Relaxed surfaces of Y3MgN (Pm-3m)

Miller indices refer to the conventional cell with roughly a = 4.9 Å. A slab's termination, or an adsorbate's site, needn't be the most stable one. Unless it was free, the lattice is the bulk crystal's, which may come from another functional.

A (100) slab (2 Mg, 2 N and 6 Y atoms), relaxed in RPBE with the first 5 atoms held:
10
Lattice="4.9257 0 0 0 4.9257 0 0 0 22.6885" pbc="T T F"
Mg 0 0 6.627
Y 2.463 2.463 6.575
Y 2.463 0 8.863
Y 0 2.463 8.863
N 2.463 2.463 8.863
Mg 0 0 11.337
Y 2.463 2.463 11.342
N 2.463 2.463 13.669
Y 2.463 0 13.823
Y 0 2.463 13.823

A (100) slab (2 Mg, 2 N and 6 Y atoms), relaxed in RPBE with the first 5 atoms held:
10
Lattice="4.9257 0 0 0 4.9257 0 0 0 22.6885" pbc="T T F"
Y 2.463 0 6.379
Y 0 2.463 6.379
N 2.463 2.463 6.532
Mg 0 0 8.863
Y 2.463 2.463 8.863
Y 2.463 0 11.319
Y 0 2.463 11.319
N 2.463 2.463 11.387
Mg 0 0 13.566
Y 2.463 2.463 13.638

A (100) slab with H added as an adsorbate (1 H, 4 Mg, 4 N and 12 Y atoms), relaxed in RPBE with the first 10 atoms held:
21
Lattice="4.9257 4.9257 0 -4.9257 4.9257 0 0 0 22.6885" pbc="T T F"
Mg 0 0 6.627
Y -2.463 2.463 6.575
Y 2.463 2.463 6.575
Mg 0 4.926 6.627
N -2.463 2.463 8.863
Y 0 2.463 8.863
N 2.463 2.463 8.863
Y -2.463 4.926 8.863
Y 2.463 4.926 8.863
Y 0 7.389 8.863
Mg 0 0.005 11.314
Y -2.462 2.467 11.346
Y 2.462 2.467 11.346
Mg 0 4.931 11.352
N -2.465 2.48 13.704
N 2.465 2.48 13.704
Y 0 2.468 13.804
Y -2.455 4.933 13.804
Y 2.455 4.933 13.804
Y 0 7.398 13.801
H 0 0.021 14.601

A (100) slab with H added as an adsorbate (1 H, 4 Mg, 4 N and 12 Y atoms), relaxed in RPBE with the first 10 atoms held:
21
Lattice="4.9257 4.9257 0 -4.9257 4.9257 0 0 0 22.6885" pbc="T T F"
Mg 0 0 6.627
Y -2.463 2.463 6.575
Y 2.463 2.463 6.575
Mg 0 4.926 6.627
N -2.463 2.463 8.863
Y 0 2.463 8.863
N 2.463 2.463 8.863
Y -2.463 4.926 8.863
Y 2.463 4.926 8.863
Y 0 7.389 8.863
Mg 0 4.925 11.303
Mg 0 9.845 11.3
Y -2.455 2.455 11.36
Y 2.455 2.455 11.36
N -2.441 7.346 13.706
N 2.441 7.346 13.706
Y 0 2.186 13.844
Y -2.164 4.903 13.83
Y 2.164 4.903 13.83
Y 0 7.706 13.774
H 0 4.293 14.798

A (100) slab with OH added as an adsorbate (1 H, 4 Mg, 4 N, 1 O and 12 Y atoms), relaxed in RPBE with the first 10 atoms held:
22
Lattice="4.9257 4.9257 0 -4.9257 4.9257 0 0 0 22.6885" pbc="T T F"
Mg 0 0 6.627
Y -2.463 2.463 6.575
Y 2.463 2.463 6.575
Mg 0 4.926 6.627
N -2.463 2.463 8.863
Y 0 2.463 8.863
N 2.463 2.463 8.863
Y -2.463 4.926 8.863
Y 2.463 4.926 8.863
Y 0 7.389 8.863
Mg 0 0 11.295
Mg 0.001 4.925 11.36
Y -2.461 7.387 11.355
Y 2.463 7.388 11.354
N -2.463 7.385 13.708
N 2.463 7.385 13.708
Y 0.001 2.457 13.826
Y -2.484 4.924 13.83
Y 2.486 4.923 13.83
Y 0.002 7.395 13.835
O 0.001 9.83 14.843
H 0.001 9.824 15.824

A (100) slab with O added as an adsorbate (4 Mg, 4 N, 1 O and 12 Y atoms), relaxed in r2SCAN with the first 10 atoms held:
21
Lattice="4.8802 4.8802 0 -4.8802 4.8802 0 0 0 22.6203" pbc="T T F"
Mg 0 0 6.622
Y -2.44 2.44 6.562
Y 2.44 2.44 6.562
Mg 0 4.88 6.622
N -2.44 2.44 8.84
Y 0 2.44 8.84
N 2.44 2.44 8.84
Y -2.44 4.88 8.84
Y 2.44 4.88 8.84
Y 0 7.32 8.84
Mg 0 4.879 11.181
Mg 0 0 11.312
Y -2.44 2.439 11.285
Y 2.44 2.439 11.285
N -2.438 7.317 13.587
N 2.438 7.317 13.587
Y 0 2.524 13.767
Y -2.353 4.88 13.767
Y 2.353 4.88 13.767
Y 0 7.236 13.766
O 0 4.881 14.209

A (221) slab (7 Mg, 7 N and 21 Y atoms), relaxed in r2SCAN+rVV10 with the first 15 atoms held:
35
Lattice="6.8845 0 0 3.4422 10.3267 0 0 0 25.8474" pbc="T T F"
Y 1.721 0.574 10.895
Y 5.163 0.574 10.895
N 6.884 5.737 10.895
Mg 3.442 8.032 11.707
Y 6.884 8.032 11.707
N 3.442 0 12.518
Y 1.721 5.163 12.518
Y 5.163 5.163 12.518
Y 3.442 2.295 13.329
Mg 6.884 2.295 13.329
N 3.442 4.59 14.141
Y 5.163 9.753 14.141
Y 8.606 9.753 14.141
Y 3.442 6.884 14.952
Mg 6.884 6.884 14.952
Y 1.627 1.999 7.837
Y 5.257 1.999 7.837
N 3.442 7.116 8.346
Y 3.442 9.224 8.306
Mg 6.884 9.432 8.437
Y 5.175 6.183 9.106
Y 8.594 6.183 9.106
N 6.884 1.293 9.284
Mg 3.442 3.427 10.146
Y 6.884 3.438 10.316
Y 1.744 3.981 15.719
Y 5.141 3.981 15.719
N 3.442 9.134 15.802
Mg 3.442 1.053 16.585
Y 6.884 1.239 16.742
N 6.884 3.503 17.101
Y 5.093 8.546 17.37
Y 8.676 8.546 17.37
Mg 3.442 5.754 18.116
Y 6.884 5.239 18.316

A (221) slab (14 Mg, 14 N and 42 Y atoms), relaxed in r2SCAN+rVV10 with the first 26 atoms held:
70
Lattice="6.8845 0 0 0 20.6534 0 0 0 26.6588" pbc="T T F"
N 0 1.147 11.707
Y 1.721 6.311 11.707
Y 5.163 6.311 11.707
N 3.442 11.474 11.707
Y 1.721 16.637 11.707
Y 5.163 16.637 11.707
Y 0 3.442 12.518
Mg 3.442 3.442 12.518
Mg 0 13.769 12.518
Y 3.442 13.769 12.518
Y 1.721 0.574 13.329
Y 5.163 0.574 13.329
N 0 5.737 13.329
Y 1.721 10.9 13.329
Y 5.163 10.9 13.329
N 3.442 16.064 13.329
Y 0 8.032 14.141
Mg 3.442 8.032 14.141
Mg 0 18.359 14.141
Y 3.442 18.359 14.141
N 3.442 0 14.952
Y 1.721 5.163 14.952
Y 5.163 5.163 14.952
N 0 10.327 14.952
Y 1.721 15.49 14.952
Y 5.163 15.49 14.952
Y 3.442 0.589 7.489
Mg 0 0.043 7.706
Y 1.667 17.96 8.526
Y 5.217 17.96 8.526
Y 1.827 7.678 8.631
Y 5.058 7.678 8.631
N 3.442 2.302 8.741
Y 3.442 4.575 9.063
Mg 0 4.796 9.239
N 0 12.797 9.18
Y 0 14.898 9.189
Mg 3.442 15.06 9.278
Y 1.743 11.867 9.91
Y 5.141 11.867 9.91
Y 1.703 1.785 10.117
Y 5.182 1.785 10.117
N 3.442 6.976 10.086
N 0 17.333 10.067
Mg 0 9.135 10.946
Mg 3.442 19.546 10.873
Y 0 19.524 10.995
Y 3.442 9.145 11.13
Y 0 12.655 15.529
Y 3.442 2.276 15.664
Mg 3.442 12.666 15.713
Mg 0 2.255 15.785
Y 1.74 20.016 16.542
Y 5.145 20.016 16.542
N 3.442 4.467 16.592
N 0 14.825 16.573
Y 1.699 9.934 16.749
Y 5.185 9.934 16.749
Mg 0 6.741 17.381
Mg 3.442 17.005 17.42
Y 3.442 6.902 17.47
N 3.442 9.004 17.479
Y 0 17.226 17.596
N 0 19.499 17.918
Y 1.615 14.123 18.027
Y 5.269 14.123 18.027
Y 1.775 3.841 18.132
Y 5.109 3.841 18.132
Mg 3.442 1.105 18.953
Y 0 0.559 19.169

A (311) slab (7 Mg, 7 N and 21 Y atoms), relaxed in r2SCAN+rVV10 with the first 15 atoms held:
35
Lattice="6.8845 0 0 3.4422 11.4166 0 0 0 26.3083" pbc="T T F"
N 6.884 6.227 11.319
Y 1.721 4.67 12.053
Y 5.163 4.67 12.053
Y 3.442 10.379 12.053
Mg 6.884 10.379 12.053
N 3.442 3.114 12.787
Y 1.721 1.557 13.521
Y 5.163 1.557 13.521
Mg 3.442 7.265 13.521
Y 6.884 7.265 13.521
N 0 0 14.255
Y 3.442 4.151 14.989
Mg 6.884 4.151 14.989
Y 5.163 9.86 14.989
Y 8.606 9.86 14.989
Y 3.442 8.359 7.827
Mg 6.884 8.446 7.92
Y 5.071 10.943 9.061
Y 8.698 10.943 9.061
Mg 3.442 5.326 9.332
Y 6.884 5.267 9.265
N 3.442 9.368 9.876
Mg 6.884 2.099 10.617
Y 5.157 7.824 10.626
Y 8.611 7.824 10.626
Y 3.442 2.17 10.663
N 6.884 8.23 15.586
Mg 3.442 1.15 16.437
Y 5.15 6.864 16.476
Y 8.619 6.864 16.476
Y 6.884 1.018 16.569
N 3.442 5.332 16.991
Y 1.742 3.806 17.932
Y 5.142 3.806 17.932
N 6.884 2.633 17.954

A (311) slab (14 Mg, 14 N and 42 Y atoms), relaxed in r2SCAN+rVV10:
70
Lattice="11.9242 0 0 -3.9747 13.1827 0 0 0 25.5744" pbc="T T F"
N 5.528 12.454 8.25
Y 7.89 0.604 8.335
Y 4.918 10.453 8.318
Y 6.826 3.758 8.429
Y 5.769 7.22 8.41
Y 0.949 3.864 8.55
Y -0.958 10.517 8.522
Mg 2.117 0.635 8.578
Mg 0.044 7.211 8.586
N 6.011 1.911 9.295
N 4.067 8.319 9.258
Y 7.027 12.9 9.71
Mg 7.944 9.546 9.827
Y 3.977 2.985 9.876
Mg 9.885 3.017 9.863
Y 2.963 6.302 9.862
Y 8.979 6.307 9.878
Y 2.029 9.558 9.854
Y 1.022 12.939 9.875
N 1.971 4.186 10.541
N 0.036 10.802 10.526
Y -0.019 5.396 11.33
Mg 5.983 5.401 11.277
Y -0.994 8.69 11.301
Y 4.984 8.722 11.345
Y -1.973 11.985 11.335
Mg 3.97 11.984 11.301
Y 0.993 2.091 11.363
Y 7.001 2.085 11.378
N 9.861 6.586 12.009
N 7.948 13.163 12.048
Mg 3.984 1.202 12.8
Y 9.959 1.18 12.777
Y 2.981 4.494 12.787
Y 8.943 4.494 12.787
Mg 1.978 7.786 12.775
Y 7.928 7.808 12.798
Y 0.994 11.085 12.787
Y 6.956 11.085 12.787
N 5.964 9.008 13.527
N 8.025 2.402 13.566
Y 0.978 0.267 14.229
Y 5.981 3.592 14.245
Y -1.039 6.903 14.196
Y 4.97 6.897 14.211
Y 3.96 10.186 14.239
Y 6.956 0.298 14.274
Mg -0.021 3.587 14.297
Mg -1.983 10.187 14.273
N 3.991 4.803 15.033
N 1.951 11.369 15.049
Y 2.999 2.686 15.713
Y 8.908 2.681 15.696
Y 1.985 6.003 15.698
Mg 8.001 5.971 15.711
Y 0.965 9.232 15.7
Y -0.042 12.613 15.721
Mg 5.968 12.625 15.748
Y 6.885 9.271 15.865
N 1.895 0.669 16.316
N -0.049 7.077 16.279
Mg 5.918 1.777 16.989
Y 5.013 5.125 17.024
Mg 3.845 8.353 16.997
Y -0.864 5.23 17.145
Y 2.945 11.654 17.052
Y 0.193 1.768 17.164
Y -1.928 8.385 17.24
N 8.383 9.717 17.325
Y -2.931 11.718 17.257

A (110) slab (10 Mg, 10 N and 30 Y atoms), relaxed in r2SCAN+rVV10:
50
Lattice="6.8845 0 0 0 9.7361 0 0 0 32.5111" pbc="T T F"
Y 1.819 7.302 7.75
Y 5.066 7.302 7.75
Y 3.442 0.249 9.207
Y 3.442 4.619 9.207
Mg 0 4.954 9.31
N 3.442 7.302 9.305
Mg 0 9.65 9.31
N 3.442 2.434 9.717
Y 1.703 2.434 11.136
Y 5.182 2.434 11.136
Y 1.763 7.302 11.057
Y 5.122 7.302 11.057
Y 0 4.889 12.834
Mg 3.442 4.874 12.812
N 0 7.302 12.786
Y 0 9.715 12.834
Mg 3.442 9.73 12.812
N 0 2.434 12.864
Y 1.722 7.302 14.517
Y 5.163 7.302 14.517
Y 1.719 2.434 14.555
Y 5.166 2.434 14.555
Mg 0 0 16.256
Y 3.442 0 16.256
N 3.442 2.434 16.261
Mg 0 4.868 16.256
Y 3.442 4.868 16.256
N 3.442 7.302 16.251
Y 1.722 2.434 17.994
Y 5.163 2.434 17.994
Y 1.719 7.302 17.956
Y 5.166 7.302 17.956
N 0 7.302 19.647
Y 0 0.021 19.677
Mg 3.442 0.006 19.699
N 0 2.434 19.725
Y 0 4.847 19.677
Mg 3.442 4.862 19.699
Y 1.703 7.302 21.375
Y 5.182 7.302 21.375
Y 1.763 2.434 21.454
Y 5.122 2.434 21.454
N 3.442 7.302 22.794
Mg 0 0.086 23.201
N 3.442 2.434 23.206
Mg 0 4.782 23.201
Y 3.442 5.117 23.304
Y 3.442 9.487 23.304
Y 1.819 2.434 24.761
Y 5.066 2.434 24.761
